Relaxed structures from a DFT study of an ordered monolayer of the phosphonic acid C4H11O3P (R-PO(OH)2 → RPO3* + H2, R = butyl) on bare Ru(0001)

They can include metastable forms, forms that only their symmetry keeps from distorting, and reference structures, such as a clean host or a free molecule. Many lattices were held, and may come from another functional. Learned potentials proposed many of the starting structures, and made any amorphous part.

A slab (8 C, 18 H, 6 O, 2 P and 28 Ru atoms), relaxed in rev-vdW-DF2 with the first 14 atoms held:
62
Lattice="-9.4395 2.3357 0 0 -4.6713 0 0 0 36" pbc="T T F"
Ru -5.394 -3.114 1
Ru -2.697 -3.114 1
Ru 0 -3.114 1
Ru -6.742 -0.779 1
Ru -4.045 -0.779 1
Ru -1.349 -0.779 1
Ru -8.091 1.557 1
Ru -1.349 -3.893 3.126
Ru -8.091 -1.557 3.126
Ru -5.394 -1.557 3.126
Ru -2.697 -1.557 3.126
Ru 0 -1.557 3.126
Ru -6.742 0.779 3.126
Ru -4.045 0.779 3.126
Ru -5.396 -3.115 5.27
Ru -2.694 -3.114 5.266
Ru -9.435 -0.78 5.271
Ru -6.743 -0.782 5.275
Ru -4.044 -0.784 5.262
Ru -1.345 -0.783 5.272
Ru -8.09 1.556 5.272
Ru -1.352 -3.885 7.32
Ru -8.086 -1.556 7.347
Ru -5.375 -1.569 7.322
Ru -2.714 -1.568 7.32
Ru -0.002 -1.556 7.345
Ru -6.737 0.783 7.33
Ru -4.043 0.778 7.301
O -1.46 -3.967 9.344
O -7.966 -1.5 9.386
O -5.387 -1.514 9.356
O -2.704 -1.5 9.358
O -0.127 -1.491 9.38
O -6.631 0.689 9.365
P -1.418 -0.771 9.847
P -6.671 -0.789 9.858
H -2.883 -3.74 11.612
C -1.439 -0.694 11.64
C -6.614 -0.762 11.657
H -7.982 0.903 11.815
H -5.679 -0.23 11.908
H -0.522 -0.147 11.923
H -6.5 -1.806 12.005
H -1.344 -1.72 12.033
H -3.56 -0.647 12.035
H -8.726 -0.662 12.127
C -2.686 0.009 12.192
C -7.813 -0.069 12.313
H -4.042 -2.734 13.651
C -2.537 0.357 13.675
H -1.651 -3.665 13.8
C -7.597 0.136 13.815
H -6.691 0.751 13.959
H -8.975 1.803 14.092
C -3.77 -3.622 14.249
H -4.634 0.367 14.245
H -7.381 -0.84 14.292
H -2.323 -0.561 14.253
H -0.253 -2.122 14.432
C -8.77 0.81 14.523
H -3.61 -3.295 15.288
H -8.567 0.948 15.597

A slab (8 C, 18 H, 6 O, 2 P and 28 Ru atoms), relaxed in rev-vdW-DF2 with the first 14 atoms held:
62
Lattice="-5.394 -4.6713 0 1.3485 -7.007 0 0 0 36" pbc="T T F"
Ru -4.045 -10.121 1
Ru -2.697 -7.786 1
Ru 0 -7.786 1
Ru -4.045 -5.45 1
Ru -1.348 -5.45 1
Ru -2.697 -3.114 1
Ru 0 -3.114 1
Ru -4.045 -8.564 3.126
Ru -1.348 -8.564 3.126
Ru -2.697 -6.228 3.126
Ru 0 -6.228 3.126
Ru -4.045 -3.893 3.126
Ru -1.348 -3.893 3.126
Ru 0 -1.557 3.126
Ru -4.046 -10.117 5.28
Ru -2.695 -7.786 5.265
Ru 0.009 -7.781 5.266
Ru -4.045 -5.451 5.268
Ru -1.341 -5.451 5.28
Ru -2.694 -3.125 5.268
Ru 0.002 -3.115 5.273
Ru -1.334 -8.569 7.295
Ru -4.043 -8.549 7.344
Ru -2.711 -6.223 7.322
Ru -4.056 -3.902 7.336
Ru -1.334 -3.887 7.342
Ru 0.002 -1.554 7.311
Ru 0.002 -6.243 7.353
O -1.36 -8.632 9.285
O -2.685 -6.147 9.339
O -3.916 -8.563 9.392
O -0.124 -6.234 9.407
O -1.305 -3.98 9.386
O -4.067 -3.799 9.375
P -2.638 -9.325 9.844
P -1.393 -5.459 9.864
C -2.414 -9.256 11.637
H -0.591 -8.075 11.584
H -1.654 -2.78 11.595
C -1.547 -5.496 11.665
H -1.941 -6.494 11.918
H -2.345 -4.777 11.918
H -3.064 -8.451 12.022
C -2.3 -2.005 12.037
H -2.788 -10.201 12.064
H 0.503 -5.95 12.111
H 0.139 -4.224 12.111
C -0.253 -5.208 12.424
H -0.001 -2.443 13.543
H -0.343 -0.708 13.535
C -2.123 -1.959 13.553
C -0.422 -5.248 13.945
C -0.676 -1.673 13.947
H -1.444 -8.195 13.979
H -2.461 -2.913 13.997
H -0.837 -6.227 14.238
H -1.176 -4.502 14.249
H -3.754 -10.428 14.466
H -4.086 -8.685 14.464
C 0.879 -4.998 14.709
H -0.54 -1.642 15.04
H 0.716 -5.028 15.797

A slab (8 C, 18 H, 6 O, 2 P and 28 Ru atoms), relaxed in rev-vdW-DF2 with the first 14 atoms held:
62
Lattice="-9.4395 2.3357 0 0 -4.6713 0 0 0 36" pbc="T T F"
Ru -5.394 -3.114 1
Ru -2.697 -3.114 1
Ru 0 -3.114 1
Ru -6.742 -0.779 1
Ru -4.045 -0.779 1
Ru -1.349 -0.779 1
Ru -8.091 1.557 1
Ru -1.349 -3.893 3.126
Ru -8.091 -1.557 3.126
Ru -5.394 -1.557 3.126
Ru -2.697 -1.557 3.126
Ru 0 -1.557 3.126
Ru -6.742 0.779 3.126
Ru -4.045 0.779 3.126
Ru -5.389 -3.115 5.262
Ru -2.693 -3.12 5.274
Ru 0 -3.119 5.276
Ru -6.742 -0.779 5.277
Ru -4.045 -0.778 5.268
Ru -1.348 -0.78 5.267
Ru -8.091 1.553 5.267
Ru -1.353 -3.905 7.341
Ru -8.086 -1.562 7.323
Ru -5.392 -1.559 7.306
Ru -2.703 -1.556 7.322
Ru -9.435 0.784 7.34
Ru -6.725 0.784 7.319
Ru -4.064 0.766 7.327
O -2.801 -1.653 9.345
O -8 -1.465 9.347
O -1.476 -3.862 9.366
O -9.316 0.744 9.379
O -6.742 0.728 9.357
O -4.05 0.821 9.377
P -8.034 0.01 9.848
P -2.755 -3.128 9.85
C -2.672 -3.021 11.641
H -6.608 -1.722 11.625
C -8.007 -0.065 11.647
H -1.912 -2.241 11.816
H -8.919 -0.616 11.942
H -5.861 -0.154 11.945
H -1.417 -0.088 11.906
H -3.637 -2.613 11.991
H -8.095 0.964 12.04
C -6.75 -0.772 12.176
H -3.114 -0.352 12.337
C -2.291 0.379 12.398
H -5.413 -2.715 13.692
C -6.828 -1.054 13.677
C -1.965 -3.964 13.857
H -1.166 -3.203 13.871
H -7.72 -1.677 13.884
H -4.681 -1.132 14.048
C -5.577 -1.754 14.209
H -6.984 -0.106 14.225
H -2.847 -3.487 14.326
H -0.638 -0.973 14.262
C -1.528 -0.487 14.697
H -2.322 -1.245 14.767
H -5.652 -1.961 15.288
H -1.271 -0.176 15.722

A slab (4 C, 9 H, 3 O, 1 P and 16 Ru atoms), relaxed in rev-vdW-DF2 with the first 8 atoms held:
33
Lattice="-5.394 0 0 0 -4.6713 0 0 0 36" pbc="T T F"
Ru -2.697 -3.114 1
Ru 0 -3.114 1
Ru -4.045 -0.779 1
Ru -1.349 -0.779 1
Ru -4.045 -3.893 3.126
Ru -1.349 -3.893 3.126
Ru -2.697 -1.557 3.126
Ru 0 -1.557 3.126
Ru -2.695 -3.12 5.266
Ru 0 -3.122 5.267
Ru -4.048 -0.78 5.265
Ru -1.346 -0.778 5.267
Ru -4.034 -3.903 7.326
Ru -1.358 -3.901 7.334
Ru -5.393 -1.555 7.319
Ru -2.696 -1.558 7.303
O -4.09 -3.829 9.368
O -1.294 -3.821 9.392
O -5.385 -1.638 9.358
P -5.384 -3.116 9.858
H -3.818 -1.481 11.568
C -5.327 -3.04 11.654
H -3.183 -3.088 11.936
H -0.809 -2.442 11.963
H -0.068 -4.061 12.055
C -4.021 -2.4 12.151
H -2.501 -0.538 13.536
C -4.063 -2.056 13.641
H -4.903 -1.361 13.827
H -1.922 -2.139 14.053
C -2.759 -1.428 14.135
H -4.285 -2.968 14.228
H -2.829 -1.117 15.189

A slab (4 C, 9 H, 3 O, 1 P and 16 Ru atoms), relaxed in rev-vdW-DF2 with the first 8 atoms held:
33
Lattice="2.697 4.6713 0 -2.697 4.6713 0 0 0 36" pbc="T T F"
Ru 0 1.557 1
Ru -1.348 3.893 1
Ru 1.348 3.893 1
Ru 0 6.228 1
Ru 0 3.114 3.126
Ru -1.349 5.45 3.126
Ru 1.348 5.45 3.126
Ru 0 7.786 3.126
Ru 0.004 1.562 5.272
Ru -1.349 3.893 5.276
Ru 1.351 3.886 5.273
Ru -0.007 6.229 5.274
Ru 0.016 3.123 7.325
Ru -1.363 5.46 7.328
Ru 1.349 5.45 7.297
Ru -0.002 7.768 7.332
O -0.021 3.242 9.365
O -1.448 5.369 9.374
O 0.119 7.744 9.387
P -1.345 3.894 9.86
C -1.284 3.895 11.658
H 0.71 4.745 11.688
H -1.032 2.863 11.956
H -2.299 4.111 12.036
H -0.582 5.92 11.958
C -0.256 4.894 12.208
C -0.055 4.745 13.718
H 1.908 5.697 13.794
H 0.304 3.722 13.936
H 0.555 6.797 14.139
H -1.031 4.841 14.229
C 0.924 5.769 14.289
H 1.082 5.624 15.369

A slab (4 C, 9 H, 3 O, 1 P and 16 Ru atoms), relaxed in rev-vdW-DF2 with the first 8 atoms held:
33
Lattice="-5.394 0 0 0 -4.6713 0 0 0 36" pbc="T T F"
Ru -2.697 -3.114 1
Ru 0 -3.114 1
Ru -4.045 -0.779 1
Ru -1.349 -0.779 1
Ru -4.045 -3.893 3.126
Ru -1.349 -3.893 3.126
Ru -2.697 -1.557 3.126
Ru 0 -1.557 3.126
Ru -2.696 -3.116 5.273
Ru -0.001 -3.117 5.271
Ru -4.044 -0.789 5.263
Ru -1.349 -0.778 5.261
Ru -4.046 -3.907 7.317
Ru -1.348 -3.9 7.309
Ru -2.688 -1.561 7.33
Ru -0.008 -1.56 7.322
O -4.054 -3.825 9.353
O -5.345 -1.632 9.364
O -2.749 -1.642 9.385
P -4.052 -2.347 9.854
H -0.236 -3.959 11.584
C -4.097 -2.423 11.651
H -0.844 -2.341 11.948
H -3.23 -3.038 11.95
H -3.939 -1.406 12.051
C -0.015 -3.04 12.16
H -1.549 -0.202 13.58
C -5.359 -3.376 13.652
H -4.529 -4.085 13.834
H -2.102 -3.255 14.074
C -1.274 -3.976 14.163
H -5.114 -2.465 14.23
H -1.202 -4.271 15.221

A slab (4 C, 9 H, 3 O, 1 P and 20 Ru atoms), relaxed in rev-vdW-DF2 with the first 10 atoms held:
37
Lattice="-6.7425 -2.3357 0 0 -4.6713 0 0 0 36" pbc="T T F"
Ru -4.045 -5.45 1
Ru -5.394 -3.114 1
Ru -2.697 -3.114 1
Ru 0 -3.114 1
Ru -1.349 -0.779 1
Ru -5.394 -6.228 3.126
Ru -4.045 -3.893 3.126
Ru -1.349 -3.893 3.126
Ru -2.697 -1.557 3.126
Ru 0 -1.557 3.126
Ru -4.043 -5.455 5.28
Ru -6.734 -5.449 5.267
Ru -5.395 -3.114 5.271
Ru -2.697 -3.123 5.276
Ru -1.347 -0.785 5.276
Ru -5.409 -6.233 7.315
Ru -6.722 -3.898 7.312
Ru -1.323 -3.9 7.335
Ru -2.695 -1.572 7.334
Ru -4.066 -3.9 7.354
O -3.986 -3.98 9.423
O -1.381 -3.968 9.383
O -2.672 -1.485 9.371
P -2.675 -4.684 9.884
H -6.72 -6.409 11.33
H -1.147 -1.686 11.535
C -2.617 -4.764 11.682
H -5.386 -3.77 11.795
H -3.541 -5.286 11.982
H -2.68 -3.737 12.079
C -1.363 -0.825 12.193
C -0.123 -4.602 12.288
C -5.613 -3.073 12.617
H -4.735 -2.422 12.753
H -0.296 -3.825 13.055
H -1.581 -1.245 13.192
H -5.74 -3.66 13.543

A slab (4 C, 9 H, 3 O, 1 P and 20 Ru atoms), relaxed in rev-vdW-DF2 with the first 10 atoms held:
37
Lattice="-6.7425 -2.3357 0 0 -4.6713 0 0 0 36" pbc="T T F"
Ru -4.045 -5.45 1
Ru -5.394 -3.114 1
Ru -2.697 -3.114 1
Ru 0 -3.114 1
Ru -1.349 -0.779 1
Ru -5.394 -6.228 3.126
Ru -4.045 -3.893 3.126
Ru -1.349 -3.893 3.126
Ru -2.697 -1.557 3.126
Ru 0 -1.557 3.126
Ru -6.739 -5.452 5.278
Ru -4.047 -5.456 5.27
Ru -5.395 -3.122 5.278
Ru -2.691 -3.116 5.27
Ru -1.346 -0.781 5.275
Ru -5.39 -6.23 7.345
Ru -4.019 -3.907 7.33
Ru -1.365 -3.891 7.315
Ru -2.674 -1.557 7.31
Ru -0.025 -1.567 7.363
O -5.344 -6.317 9.4
O -6.674 -3.813 9.429
O -4.075 -3.846 9.359
P -5.354 -3.124 9.895
H -2.782 -2.442 10.987
H -1.437 -4.524 11.217
H -3.812 -4.776 11.671
C -5.251 -3.165 11.706
H -0.543 -3.119 11.825
C -1.423 -3.753 12.007
C -2.712 -2.94 11.97
H -6.139 -3.708 12.065
H -5.337 -2.127 12.066
C -3.949 -3.817 12.196
H -2.687 -2.134 12.726
H -1.291 -4.264 12.977
H -4.048 -4.053 13.272

A slab (4 C, 9 H, 3 O, 1 P and 20 Ru atoms), relaxed in rev-vdW-DF2 with the first 10 atoms held:
37
Lattice="-6.7425 -2.3357 0 0 -4.6713 0 0 0 36" pbc="T T F"
Ru -4.045 -5.45 1
Ru -5.394 -3.114 1
Ru -2.697 -3.114 1
Ru 0 -3.114 1
Ru -1.349 -0.779 1
Ru -5.394 -6.228 3.126
Ru -4.045 -3.893 3.126
Ru -1.349 -3.893 3.126
Ru -2.697 -1.557 3.126
Ru 0 -1.557 3.126
Ru -6.739 -5.461 5.278
Ru -4.043 -5.454 5.276
Ru -5.393 -3.117 5.274
Ru -2.697 -3.118 5.273
Ru -1.345 -0.784 5.27
Ru -6.742 -3.893 7.33
Ru -4.024 -3.891 7.314
Ru -1.373 -3.908 7.344
Ru -2.714 -1.557 7.312
Ru -5.364 -6.242 7.359
O -5.443 -6.153 9.434
O -1.308 -3.825 9.395
O -0.006 -1.637 9.362
P -0.011 -3.107 9.882
H -1.526 -1.356 11.483
C -0.117 -2.992 11.676
H -2.28 -2.921 11.78
H -5.975 -4.759 12.016
H -0.049 -4.006 12.107
C -1.425 -2.285 12.073
H -2.941 -4.992 13.308
C -1.515 -1.949 13.561
H -3.693 -1.889 13.668
H -0.66 -1.306 13.844
C -2.829 -1.244 13.901
H -1.416 -2.873 14.161
H -2.887 -5.644 14.966
